Relaxed point defects in Lu3Cu3Sb4 (I-43d)

Each is one defect in a periodic cell, named by the atoms that it adds and removes. Nearby atoms may have rearranged, and its site needn't be the most stable one. Unless it was free, the lattice is the bulk crystal's, which may come from another functional.

Lu in place of one Sb atom (Cu24Lu25Sb31, charge +3, atomic moments summing to 0.5 μB), relaxed in r2SCAN:
80
Lattice="-9.4443 -9.4443 0 -9.4443 0 -9.4443 0 -9.4443 -9.4443" pbc="T T T"
Lu -17.88 -17.81 -17.858
Sb -12.535 -11.063 -17.246
Lu -12.992 -14.164 -16.571
Cu -10.641 -9.382 -16.537
Sb -15.925 -15.916 -15.921
Cu -14.2 -11.823 -15.351
Sb -8.703 -10.156 -14.998
Lu -9.569 -7.07 -14.995
Sb -10.19 -13.449 -14.917
Cu -11.827 -15.35 -14.211
Lu -16.578 -13.035 -14.182
Cu -7.063 -8.318 -14.221
Lu -11.837 -10.678 -14.138
Sb -13.458 -13.468 -13.464
Sb -14.904 -10.159 -13.458
Sb -5.441 -10.212 -13.419
Lu -14.166 -16.568 -12.985
Cu -9.453 -11.801 -13.032
Sb -11.062 -17.264 -12.571
Sb -11.124 -7.836 -12.483
Sb -7.802 -6.375 -12.528
Cu -15.352 -14.19 -11.833
Lu -10.663 -14.161 -11.838
Cu -13.031 -9.47 -11.798
Cu -3.525 -9.461 -11.824
Lu -8.283 -9.443 -11.829
Lu -10.601 -4.716 -11.796
Sb -17.223 -12.525 -11.06
Sb -7.831 -12.481 -11.118
Sb -11.059 -11.066 -11.067
Cu -9.401 -16.537 -10.661
Lu -14.136 -11.848 -10.643
Lu -4.702 -11.778 -10.601
Cu -9.446 -7.091 -10.618
Sb -13.436 -14.93 -10.195
Sb -15.006 -8.709 -10.157
Sb -5.457 -8.718 -10.187
Sb -13.413 -5.427 -10.213
Lu -7.034 -14.997 -9.586
Cu -11.781 -13.029 -9.463
Cu -7.096 -10.617 -9.469
Lu -2.369 -8.289 -9.477
Cu -11.786 -3.522 -9.461
Cu -16.529 -10.633 -9.379
Lu -11.839 -8.25 -9.441
Lu -7.074 -5.921 -9.43
Sb -10.163 -14.984 -8.729
Sb -8.707 -8.707 -8.709
Sb -10.179 -5.447 -8.722
Cu -14.223 -7.067 -8.323
Cu -4.711 -7.111 -8.255
Lu -9.434 -11.809 -8.244
Lu -9.447 -2.351 -8.223
Sb -6.374 -12.544 -7.808
Sb -12.492 -11.11 -7.832
Sb -6.308 -3.131 -7.838
Cu -8.329 -14.237 -7.094
Lu -5.943 -9.451 -7.096
Cu -10.621 -9.438 -7.108
Lu -3.539 -4.757 -7.089
Cu -8.265 -4.726 -7.112
Lu -15.041 -9.581 -7.039
Sb -12.537 -7.803 -6.375
Sb -3.096 -7.83 -6.326
Sb -6.346 -6.331 -6.339
Lu -9.439 -7.084 -5.91
Cu -4.661 -2.428 -5.886
Sb -10.204 -13.429 -5.45
Sb -8.701 -10.181 -5.467
Lu -7.083 -3.54 -4.767
Lu -11.767 -10.609 -4.71
Cu -7.084 -8.254 -4.735
Cu -2.431 -5.894 -4.694
Sb -3.947 -3.96 -3.962
Cu -9.426 -11.813 -3.533
Lu -4.757 -7.065 -3.502
Sb -7.819 -6.322 -3.128
Cu -5.886 -4.66 -2.45
Lu -8.289 -9.442 -2.356
Sb -1.591 -1.601 -1.602

Lu in place of one Sb atom (Cu24Lu25Sb31, charge +1, atomic moments summing to 0.5 μB), relaxed in r2SCAN:
80
Lattice="-9.4443 -9.4443 0 -9.4443 0 -9.4443 0 -9.4443 -9.4443" pbc="T T T"
Lu -17.858 -17.8 -17.888
Sb -12.551 -11.052 -17.237
Lu -12.982 -14.16 -16.573
Cu -10.634 -9.338 -16.562
Sb -15.923 -15.922 -15.917
Cu -14.195 -11.831 -15.352
Sb -8.711 -10.167 -15
Lu -9.606 -7.083 -15.047
Sb -10.205 -13.432 -14.933
Cu -11.829 -15.358 -14.215
Lu -16.565 -13.028 -14.164
Lu -11.832 -10.651 -14.172
Cu -7.077 -8.317 -14.219
Sb -13.459 -13.468 -13.466
Sb -14.931 -10.21 -13.419
Sb -5.444 -10.214 -13.413
Lu -14.168 -16.571 -12.983
Cu -9.455 -11.804 -13.031
Sb -11.048 -17.262 -12.567
Sb -11.104 -7.836 -12.493
Sb -7.823 -6.366 -12.542
Lu -10.684 -14.164 -11.85
Cu -15.35 -14.199 -11.835
Cu -13.014 -9.473 -11.812
Cu -3.515 -9.455 -11.816
Lu -8.276 -9.439 -11.834
Lu -10.599 -4.708 -11.787
Sb -7.833 -12.486 -11.115
Sb -11.06 -11.074 -11.071
Sb -17.236 -12.556 -11.042
Cu -9.381 -16.516 -10.679
Lu -14.158 -11.85 -10.651
Lu -4.694 -11.773 -10.584
Cu -9.445 -7.087 -10.611
Sb -13.419 -14.946 -10.202
Sb -14.983 -8.721 -10.173
Sb -5.46 -8.703 -10.196
Sb -13.409 -5.439 -10.206
Lu -7.035 -14.998 -9.59
Cu -11.778 -13.031 -9.464
Cu -7.093 -10.612 -9.468
Cu -11.783 -3.514 -9.453
Cu -16.541 -10.628 -9.37
Lu -11.839 -8.256 -9.442
Lu -2.348 -8.282 -9.426
Lu -7.076 -5.894 -9.438
Sb -10.157 -14.996 -8.72
Sb -8.709 -8.704 -8.706
Sb -10.188 -5.448 -8.706
Cu -14.229 -7.083 -8.316
Cu -4.718 -7.103 -8.263
Lu -9.434 -11.814 -8.24
Lu -9.423 -2.272 -8.244
Sb -6.279 -3.16 -7.852
Sb -6.369 -12.544 -7.813
Sb -12.504 -11.109 -7.837
Cu -8.321 -14.23 -7.09
Lu -15.098 -9.613 -7.051
Lu -5.923 -9.451 -7.083
Cu -10.624 -9.444 -7.105
Lu -3.538 -4.762 -7.088
Cu -8.272 -4.71 -7.116
Sb -12.555 -7.82 -6.368
Sb -3.17 -7.841 -6.282
Sb -6.346 -6.336 -6.344
Lu -9.44 -7.083 -5.905
Cu -4.66 -2.43 -5.882
Sb -10.207 -13.424 -5.453
Sb -8.698 -10.191 -5.461
Lu -7.087 -3.553 -4.769
Lu -11.774 -10.602 -4.709
Cu -7.077 -8.267 -4.732
Cu -2.43 -5.883 -4.681
Sb -3.947 -3.948 -3.949
Cu -9.427 -11.811 -3.526
Lu -4.746 -7.089 -3.521
Sb -7.817 -6.303 -3.15
Cu -5.875 -4.657 -2.444
Lu -8.236 -9.456 -2.339
Sb -1.579 -1.591 -1.591

Lu in place of one Sb atom (Cu24Lu25Sb31, charge -1, atomic moments summing to 0.6 μB), relaxed in r2SCAN:
80
Lattice="-9.4443 -9.4443 0 -9.4443 0 -9.4443 0 -9.4443 -9.4443" pbc="T T T"
Lu -17.837 -17.885 -17.838
Sb -12.555 -11.046 -17.235
Lu -12.979 -14.158 -16.567
Cu -10.652 -9.351 -16.527
Sb -15.924 -15.906 -15.907
Cu -14.192 -11.827 -15.356
Lu -9.608 -7.066 -15.079
Sb -8.712 -10.169 -14.98
Sb -10.213 -13.419 -14.93
Cu -11.832 -15.352 -14.205
Lu -16.563 -13.007 -14.171
Lu -11.828 -10.66 -14.163
Cu -7.085 -8.304 -14.215
Sb -13.459 -13.46 -13.465
Sb -14.924 -10.215 -13.418
Sb -5.45 -10.204 -13.405
Lu -14.166 -16.57 -12.981
Cu -9.451 -11.801 -13.017
Sb -11.043 -17.234 -12.551
Sb -11.094 -7.832 -12.495
Sb -7.826 -6.357 -12.542
Cu -15.347 -14.203 -11.846
Lu -10.675 -14.175 -11.837
Cu -13.005 -9.468 -11.809
Lu -8.26 -9.434 -11.83
Cu -3.504 -9.439 -11.8
Lu -10.596 -4.695 -11.78
Sb -17.225 -12.566 -11.056
Sb -7.828 -12.486 -11.105
Sb -11.055 -11.065 -11.064
Lu -14.162 -11.841 -10.665
Cu -9.359 -16.543 -10.64
Lu -4.696 -11.768 -10.584
Cu -9.441 -7.083 -10.605
Sb -13.409 -14.933 -10.21
Sb -14.979 -8.73 -10.169
Sb -5.44 -8.69 -10.188
Sb -13.419 -5.438 -10.2
Lu -7.082 -15.062 -9.595
Cu -11.777 -13.014 -9.461
Cu -7.085 -10.604 -9.46
Cu -16.541 -10.663 -9.379
Lu -11.841 -8.259 -9.437
Lu -2.263 -8.252 -9.408
Lu -7.062 -5.885 -9.434
Cu -11.788 -3.509 -9.45
Sb -10.153 -14.977 -8.717
Sb -8.699 -8.695 -8.697
Sb -10.187 -5.445 -8.699
Cu -14.227 -7.075 -8.311
Cu -4.695 -7.09 -8.268
Lu -9.433 -11.82 -8.237
Lu -9.42 -2.271 -8.236
Sb -6.359 -12.54 -7.822
Sb -12.501 -11.093 -7.825
Sb -6.268 -3.167 -7.837
Cu -8.314 -14.203 -7.084
Lu -15.107 -9.581 -7.06
Cu -10.61 -9.436 -7.094
Lu -5.905 -9.434 -7.075
Cu -8.269 -4.714 -7.107
Lu -3.521 -4.74 -7.089
Sb -12.551 -7.815 -6.365
Sb -3.18 -7.83 -6.263
Sb -6.33 -6.339 -6.336
Lu -9.435 -7.08 -5.867
Cu -4.658 -2.42 -5.873
Sb -10.207 -13.405 -5.44
Sb -8.691 -10.184 -5.437
Lu -7.084 -3.563 -4.762
Lu -11.777 -10.571 -4.699
Cu -7.077 -8.268 -4.709
Cu -2.426 -5.874 -4.667
Sb -3.947 -3.94 -3.94
Cu -9.432 -11.793 -3.508
Lu -4.757 -7.088 -3.506
Sb -7.833 -6.274 -3.158
Cu -5.877 -4.651 -2.431
Lu -8.23 -9.429 -2.245
Sb -1.576 -1.58 -1.577

Lu in place of one Cu atom (Cu23Lu25Sb32, charge +2), loosely relaxed in r2SCAN:
80
Lattice="-9.4443 -9.4443 0 -9.4443 0 -9.4443 0 -9.4443 -9.4443" pbc="T T T"
Sb -18.139 -18.145 -18.139
Sb -12.559 -11.044 -17.273
Cu -10.624 -9.437 -16.551
Lu -13.047 -14.096 -16.519
Sb -15.821 -15.756 -15.797
Cu -14.173 -11.773 -15.338
Lu -9.456 -7.085 -15.342
Sb -10.226 -13.366 -14.919
Sb -8.687 -10.185 -14.93
Lu -16.514 -13.055 -14.158
Lu -11.795 -10.593 -14.178
Cu -7.066 -8.25 -14.211
Cu -11.836 -15.278 -14.126
Sb -13.439 -13.382 -13.403
Sb -14.874 -10.184 -13.4
Sb -5.461 -10.184 -13.435
Lu -14.181 -16.517 -12.955
Cu -9.45 -11.787 -12.999
Sb -11.064 -17.303 -12.586
Sb -11.026 -7.826 -12.584
Sb -7.817 -6.324 -12.583
Lu -8.205 -9.423 -11.867
Cu -15.344 -14.175 -11.815
Lu -10.624 -14.187 -11.822
Cu -3.527 -9.463 -11.805
Cu -12.952 -9.448 -11.82
Lu -10.662 -4.736 -11.803
Sb -7.803 -12.537 -11.114
Sb -11.049 -11.066 -11.079
Sb -17.246 -12.58 -11.016
Lu -14.167 -11.818 -10.661
Cu -9.419 -7.022 -10.68
Cu -9.454 -16.568 -10.639
Lu -4.685 -11.796 -10.595
Sb -13.434 -14.952 -10.211
Sb -14.901 -8.712 -10.176
Sb -5.454 -8.711 -10.209
Sb -13.449 -5.428 -10.179
Lu -11.882 -8.056 -9.621
Cu -11.829 -13.054 -9.535
Cu -7.046 -10.628 -9.497
Lu -7.07 -5.874 -9.461
Lu -7.113 -15.321 -9.437
Cu -16.516 -10.638 -9.429
Lu -2.364 -8.274 -9.448
Cu -11.787 -3.548 -9.426
Sb -8.688 -8.674 -8.843
Sb -10.219 -14.956 -8.719
Sb -10.19 -5.474 -8.685
Lu -9.39 -11.982 -8.532
Cu -4.735 -7.119 -8.28
Cu -14.227 -7.042 -8.276
Lu -9.44 -2.358 -8.246
Sb -12.582 -11.175 -7.907
Sb -6.353 -12.538 -7.824
Sb -6.338 -3.121 -7.817
Cu -8.302 -14.169 -7.103
Lu -5.927 -9.454 -7.083
Lu -15.366 -9.442 -7.09
Lu -3.591 -4.768 -7.114
Cu -8.271 -4.71 -7.09
Lu -10.619 -9.434 -6.967
Sb -6.337 -6.35 -6.355
Sb -3.118 -7.84 -6.347
Sb -12.635 -7.648 -6.304
Cu -4.746 -2.383 -5.908
Lu -9.343 -6.843 -5.662
Sb -10.195 -13.416 -5.465
Sb -8.579 -10.307 -5.294
Cu -2.363 -5.91 -4.762
Cu -7.032 -8.259 -4.704
Lu -7.114 -3.538 -4.733
Lu -11.889 -10.918 -4.479
Sb -4.012 -4.033 -3.996
Cu -9.408 -11.895 -3.452
Lu -4.696 -7.094 -3.51
Sb -7.798 -6.349 -3.062
Cu -5.903 -4.711 -2.372
Lu -8.175 -9.467 -2.312
Sb -1.578 -1.63 -1.554

Lu in place of one Cu atom (Cu23Lu25Sb32, charge +1, atomic moments summing to 0.6 μB), loosely relaxed in r2SCAN:
80
Lattice="-9.4443 -9.4443 0 -9.4443 0 -9.4443 0 -9.4443 -9.4443" pbc="T T T"
Sb -18.139 -18.138 -18.146
Sb -12.554 -11.045 -17.28
Cu -10.623 -9.441 -16.559
Lu -13.056 -14.091 -16.526
Sb -15.84 -15.748 -15.802
Lu -9.456 -7.083 -15.357
Cu -14.165 -11.771 -15.338
Sb -10.227 -13.36 -14.92
Sb -8.688 -10.189 -14.937
Lu -16.505 -13.047 -14.16
Lu -11.793 -10.589 -14.173
Cu -7.073 -8.251 -14.215
Cu -11.835 -15.265 -14.127
Sb -13.437 -13.375 -13.396
Sb -14.868 -10.187 -13.391
Sb -5.464 -10.191 -13.44
Lu -14.184 -16.517 -12.962
Cu -9.447 -11.79 -12.999
Sb -11.061 -17.305 -12.617
Sb -11.026 -7.834 -12.573
Sb -7.82 -6.33 -12.578
Lu -8.197 -9.431 -11.864
Cu -15.343 -14.176 -11.811
Lu -10.637 -14.18 -11.815
Cu -12.949 -9.453 -11.807
Cu -3.516 -9.467 -11.834
Lu -10.653 -4.743 -11.803
Sb -7.807 -12.546 -11.11
Sb -11.048 -11.073 -11.077
Sb -17.246 -12.584 -11.02
Cu -9.415 -7.043 -10.668
Cu -9.462 -16.562 -10.647
Lu -14.164 -11.82 -10.645
Lu -4.683 -11.802 -10.616
Sb -13.426 -14.949 -10.21
Sb -14.904 -8.711 -10.174
Sb -5.445 -8.707 -10.219
Sb -13.443 -5.439 -10.183
Lu -11.877 -8.093 -9.585
Cu -11.832 -13.031 -9.511
Cu -7.032 -10.628 -9.513
Lu -2.361 -8.272 -9.465
Lu -7.073 -5.886 -9.462
Lu -7.126 -15.299 -9.437
Cu -16.519 -10.635 -9.434
Cu -11.787 -3.552 -9.435
Sb -8.69 -8.714 -8.835
Sb -10.22 -14.937 -8.721
Sb -10.191 -5.488 -8.689
Lu -9.399 -11.89 -8.5
Cu -4.726 -7.118 -8.28
Cu -14.248 -7.028 -8.286
Lu -9.44 -2.36 -8.267
Sb -6.349 -12.537 -7.83
Sb -12.57 -11.161 -7.844
Sb -6.345 -3.126 -7.83
Cu -8.313 -14.146 -7.109
Lu -5.922 -9.46 -7.084
Lu -15.357 -9.448 -7.086
Lu -3.576 -4.751 -7.109
Cu -8.272 -4.712 -7.099
Lu -10.628 -9.362 -6.88
Sb -3.115 -7.846 -6.351
Sb -6.328 -6.354 -6.356
Sb -12.711 -7.606 -6.289
Cu -4.771 -2.411 -5.909
Lu -9.319 -6.82 -5.626
Sb -10.193 -13.434 -5.457
Sb -8.536 -10.321 -5.32
Cu -2.363 -5.924 -4.756
Cu -7.018 -8.265 -4.706
Lu -7.113 -3.544 -4.734
Lu -11.89 -10.97 -4.547
Sb -4.022 -4.053 -3.989
Cu -9.404 -11.889 -3.465
Lu -4.69 -7.107 -3.505
Sb -7.791 -6.356 -3.057
Cu -5.905 -4.719 -2.366
Lu -8.191 -9.474 -2.326
Sb -1.582 -1.633 -1.574

One Lu vacancy (Cu48Lu47Sb64, charge -3), relaxed in r2SCAN:
159
Lattice="9.4443 9.4443 -9.4443 9.4443 9.4443 9.4443 9.4443 -9.4443 -9.4443" pbc="T T T"
Cu 17.693 0.002 -16.529
Lu 18.926 2.344 -15.369
Lu 16.529 -1.195 -14.162
Cu 16.535 3.538 -14.173
Sb 14.902 -3.981 -13.413
Sb 13.423 -0.747 -13.421
Lu 14.171 2.365 -12.984
Sb 17.281 1.612 -12.557
Sb 20.506 3.092 -12.555
Cu 12.973 -4.722 -11.788
Cu 15.349 0.001 -11.804
Cu 12.997 4.742 -11.806
Lu 17.737 4.715 -11.813
Cu 22.441 4.707 -11.808
Sb 20.512 6.33 -11.069
Sb 11.059 6.353 -11.056
Sb 17.283 7.816 -11.07
Sb 17.264 -1.618 -11.043
Lu 14.163 -2.366 -10.621
Cu 18.897 2.348 -10.63
Lu 23.617 7.08 -10.625
Lu 14.154 7.105 -10.544
Sb 13.42 0.752 -10.195
Sb 14.92 3.984 -10.194
Lu 21.252 3.53 -9.453
Cu 21.252 8.262 -9.451
Lu 11.82 -5.998 -9.419
Cu 11.805 -1.174 -9.448
Lu 16.529 1.187 -9.446
Lu 11.817 3.598 -9.427
Cu 16.56 5.888 -9.444
Cu 11.798 8.313 -9.402
Sb 10.163 -8.672 -8.702
Sb 10.194 0.752 -8.697
Sb 8.703 3.982 -8.689
Sb 18.153 3.957 -8.701
Lu 9.443 -2.36 -8.269
Cu 14.162 2.368 -8.27
Lu 18.888 7.077 -8.266
Lu 9.48 7.102 -8.238
Sb 15.809 7.829 -7.857
Sb 12.554 -3.113 -7.84
Sb 15.776 -1.621 -7.82
Sb 21.995 6.337 -7.832
Sb 12.536 6.381 -7.819
Sb 25.223 7.824 -7.829
Cu 10.63 -4.721 -7.099
Cu 8.262 0.001 -7.086
Lu 12.99 -0.001 -7.085
Cu 17.708 0.001 -7.085
Cu 10.631 4.72 -7.069
Cu 20.071 4.718 -7.084
Lu 15.304 4.77 -7.096
Cu 17.722 9.446 -7.084
Lu 22.438 9.445 -7.085
Sb 6.333 1.611 -6.334
Sb 15.774 1.62 -6.35
Sb 12.554 3.113 -6.331
Sb 15.808 11.059 -6.311
Sb 25.22 11.064 -6.34
Sb 12.538 12.511 -6.348
Cu 14.174 7.131 -5.953
Cu 14.163 -2.366 -5.901
Lu 9.443 2.36 -5.897
Lu 18.888 2.362 -5.9
Cu 23.606 7.079 -5.902
Lu 18.889 11.813 -5.898
Sb 8.702 -3.982 -5.48
Sb 10.192 -0.75 -5.472
Sb 8.691 5.459 -5.454
Sb 18.135 5.471 -5.477
Sb 10.164 8.674 -5.469
Sb 19.637 8.701 -5.466
Lu 11.822 5.998 -4.751
Cu 11.802 10.574 -4.767
Lu 11.818 -3.595 -4.743
Lu 7.084 -1.194 -4.725
Lu 16.528 -1.188 -4.724
Cu 11.805 1.175 -4.722
Cu 7.07 3.532 -4.715
Cu 16.517 3.546 -4.739
Lu 21.244 5.909 -4.719
Lu 16.49 8.282 -4.743
Cu 21.254 10.627 -4.718
Cu 16.559 13.002 -4.723
Sb 5.477 -3.971 -3.981
Sb 13.419 -0.752 -3.975
Sb 14.911 5.474 -3.995
Sb 13.437 8.708 -4.012
Sb 14.921 14.907 -3.977
Cu 9.456 -2.37 -3.555
Lu 14.154 11.784 -3.62
Lu 4.709 2.341 -3.485
Lu 14.162 2.367 -3.547
Cu 9.413 7.085 -3.53
Cu 18.879 7.089 -3.549
Sb 7.824 1.608 -3.104
Sb 17.264 1.619 -3.127
Sb 11.048 3.105 -3.114
Sb 20.496 3.109 -3.101
Sb 17.284 11.076 -3.097
Sb 20.514 12.56 -3.101
Cu 5.9 -0.015 -2.366
Lu 10.611 -0.004 -2.36
Cu 15.348 -0.001 -2.365
Lu 8.251 4.717 -2.355
Cu 12.973 4.724 -2.384
Lu 17.695 4.729 -2.372
Lu 10.655 9.434 -2.408
Lu 20.056 9.448 -2.365
Cu 15.345 9.46 -2.359
Lu 17.741 14.176 -2.356
Sb 11.052 6.338 -1.628
Sb 20.492 6.34 -1.612
Sb 17.27 7.839 -1.621
Cu 9.434 2.357 -1.176
Cu 18.857 2.361 -1.196
Lu 14.155 7.103 -1.242
Cu 18.902 11.816 -1.17
Sb 14.902 3.984 -0.757
Sb 13.417 10.2 -0.752
Sb 3.992 0.736 -0.712
Sb 13.422 0.747 -0.748
Sb 5.466 3.971 -0.732
Sb 14.922 13.417 -0.746
Lu 7.046 1.16 0.019
Lu 16.53 1.197 -0.009
Lu 11.801 3.538 -0.008
Cu 7.074 5.898 0.014
Cu 16.516 5.913 -0.011
Cu 11.809 8.261 -0.008
Lu 16.529 10.638 -0.002
Cu 16.538 15.351 0.004
Sb 10.193 0.746 0.74
Sb 18.134 3.986 0.73
Sb 10.197 10.182 0.738
Sb 8.691 3.974 0.751
Cu 4.729 2.314 1.228
Cu 14.161 2.367 1.176
Lu 9.444 7.083 1.176
Cu 14.165 11.807 1.183
Sb 12.555 6.335 1.606
Sb 15.777 7.833 1.607
Lu 5.859 4.674 2.371
Cu 10.627 4.727 2.359
Lu 15.346 4.721 2.354
Lu 12.992 9.445 2.359
Lu 15.345 14.167 2.365
Sb 12.551 3.11 3.107
Sb 12.554 12.555 3.11
Cu 14.165 7.083 3.534
Sb 8.709 5.487 3.977
Sb 10.196 8.709 3.98
Lu 11.808 5.917 4.728
Cu 11.809 10.629 4.726
Sb 13.416 8.689 5.47
Cu 9.452 7.099 5.906
Lu 10.655 9.456 7.129
Sb 7.838 7.836 7.833

One Cu vacancy (Cu47Lu48Sb64, charge -1), relaxed in r2SCAN:
159
Lattice="9.4443 9.4443 -9.4443 9.4443 9.4443 9.4443 9.4443 -9.4443 -9.4443" pbc="T T T"
Cu 17.706 0 -16.528
Lu 18.888 2.362 -15.346
Lu 16.528 -1.185 -14.164
Cu 16.525 3.542 -14.166
Sb 14.908 -3.975 -13.42
Sb 13.425 -0.742 -13.419
Lu 14.159 2.357 -12.987
Sb 20.505 3.108 -12.553
Sb 17.278 1.618 -12.548
Cu 12.986 -4.724 -11.799
Cu 15.354 -0.001 -11.804
Cu 12.983 4.717 -11.807
Lu 17.714 4.724 -11.802
Cu 22.427 4.728 -11.803
Sb 11.058 -3.113 -11.052
Sb 11.061 6.336 -11.059
Sb 17.274 7.819 -11.053
Sb 20.492 6.338 -11.048
Lu 14.167 -2.365 -10.626
Cu 18.891 2.366 -10.621
Lu 14.172 7.076 -10.594
Lu 23.604 7.086 -10.62
Sb 13.421 0.741 -10.191
Sb 14.911 3.967 -10.195
Lu 11.812 -5.908 -9.439
Cu 11.806 -1.183 -9.441
Lu 16.53 1.186 -9.443
Lu 11.804 3.541 -9.447
Lu 21.247 3.545 -9.441
Cu 16.529 5.893 -9.443
Cu 11.804 8.264 -9.439
Cu 21.235 8.27 -9.44
Sb 10.189 0.745 -8.702
Sb 18.152 3.99 -8.691
Sb 19.593 10.186 -8.692
Lu 9.441 -2.361 -8.265
Cu 14.164 2.357 -8.266
Lu 9.443 7.08 -8.263
Lu 18.835 7.183 -8.167
Sb 12.552 -3.11 -7.825
Sb 15.78 -1.617 -7.828
Sb 12.548 6.334 -7.825
Sb 21.982 6.349 -7.824
Sb 15.821 7.838 -7.826
Sb 25.222 7.831 -7.831
Cu 10.62 -4.723 -7.082
Cu 8.262 -0.001 -7.084
Lu 12.988 -0.001 -7.083
Cu 17.708 0 -7.083
Cu 10.619 4.72 -7.083
Lu 15.331 4.728 -7.093
Cu 20.066 4.743 -7.079
Lu 13.012 9.444 -7.083
Lu 22.402 9.444 -7.083
Sb 12.548 -6.337 -6.34
Sb 15.78 1.616 -6.339
Sb 12.55 3.106 -6.341
Sb 21.995 3.113 -6.337
Sb 15.813 11.05 -6.338
Sb 25.222 11.057 -6.337
Sb 21.982 12.537 -6.341
Lu 18.832 11.701 -5.997
Cu 14.166 -2.359 -5.9
Lu 9.442 2.359 -5.899
Lu 18.89 2.366 -5.905
Cu 14.18 7.088 -5.911
Cu 23.61 7.089 -5.904
Sb 8.694 -3.973 -5.466
Sb 10.19 -0.747 -5.467
Sb 8.696 5.464 -5.464
Sb 18.142 5.473 -5.459
Sb 10.192 8.695 -5.47
Sb 19.599 8.697 -5.475
Lu 16.582 8.356 -4.825
Lu 11.805 -3.542 -4.719
Lu 7.081 -1.18 -4.717
Lu 16.53 -1.186 -4.722
Cu 11.806 1.181 -4.724
Cu 7.08 3.537 -4.716
Cu 16.524 3.546 -4.727
Lu 11.813 5.907 -4.726
Lu 21.246 5.932 -4.715
Cu 11.806 10.622 -4.726
Cu 21.236 10.618 -4.725
Cu 16.526 12.992 -4.721
Sb 5.466 -3.976 -3.975
Sb 14.91 -3.969 -3.972
Sb 3.979 -0.748 -3.968
Sb 13.423 -0.743 -3.975
Sb 14.922 5.481 -3.979
Sb 13.436 8.702 -3.99
Lu 14.17 11.81 -3.561
Cu 9.446 -2.357 -3.538
Lu 4.726 2.356 -3.529
Lu 14.167 2.363 -3.538
Cu 9.446 7.082 -3.542
Cu 18.887 7.082 -3.535
Sb 7.822 1.607 -3.09
Sb 17.278 1.617 -3.11
Sb 11.059 3.112 -3.114
Sb 20.505 3.108 -3.105
Sb 17.274 11.065 -3.113
Sb 20.492 12.55 -3.119
Lu 10.631 0.008 -2.354
Cu 15.354 -0.001 -2.36
Lu 8.263 4.718 -2.359
Cu 12.987 4.724 -2.367
Lu 17.706 4.724 -2.363
Lu 10.626 9.445 -2.362
Cu 15.353 9.446 -2.382
Lu 20.078 9.433 -2.367
Lu 17.714 14.163 -2.364
Cu 5.909 -0.005 -2.337
Sb 11.06 6.335 -1.617
Sb 7.834 7.825 -1.612
Sb 17.266 7.834 -1.631
Sb 17.277 17.268 -1.618
Cu 9.443 2.361 -1.187
Cu 18.891 2.362 -1.181
Lu 14.17 7.085 -1.188
Cu 18.891 11.799 -1.186
Sb 13.422 10.189 -0.752
Sb 3.99 0.74 -0.732
Sb 13.424 0.742 -0.747
Sb 5.478 3.963 -0.744
Sb 14.909 3.973 -0.747
Sb 14.91 13.421 -0.746
Lu 16.528 1.185 -0.001
Lu 11.801 3.513 -0.006
Cu 7.081 5.896 0.007
Cu 16.525 5.905 -0.004
Cu 11.808 8.261 0
Lu 16.527 10.624 -0.005
Cu 16.526 15.345 0.001
Lu 7.137 1.086 0.105
Sb 0.748 0.748 0.747
Sb 8.699 3.97 0.738
Sb 18.142 3.978 0.742
Sb 10.191 10.19 0.746
Sb 18.139 13.415 0.743
Cu 4.734 2.356 1.187
Cu 14.164 2.355 1.181
Lu 9.445 7.076 1.186
Cu 14.163 11.805 1.179
Sb 12.55 6.328 1.616
Sb 15.778 7.83 1.615
Lu 5.888 4.714 2.372
Cu 10.62 4.698 2.36
Lu 15.34 4.719 2.359
Lu 12.989 9.443 2.361
Lu 15.341 14.168 2.365
Sb 15.778 11.058 3.106
Cu 14.163 7.082 3.543
Sb 8.706 5.451 3.971
Sb 10.192 8.696 3.976
Lu 11.802 5.896 4.72
Cu 11.809 10.625 4.723
Cu 9.446 7.077 5.899
Lu 10.624 9.441 7.086
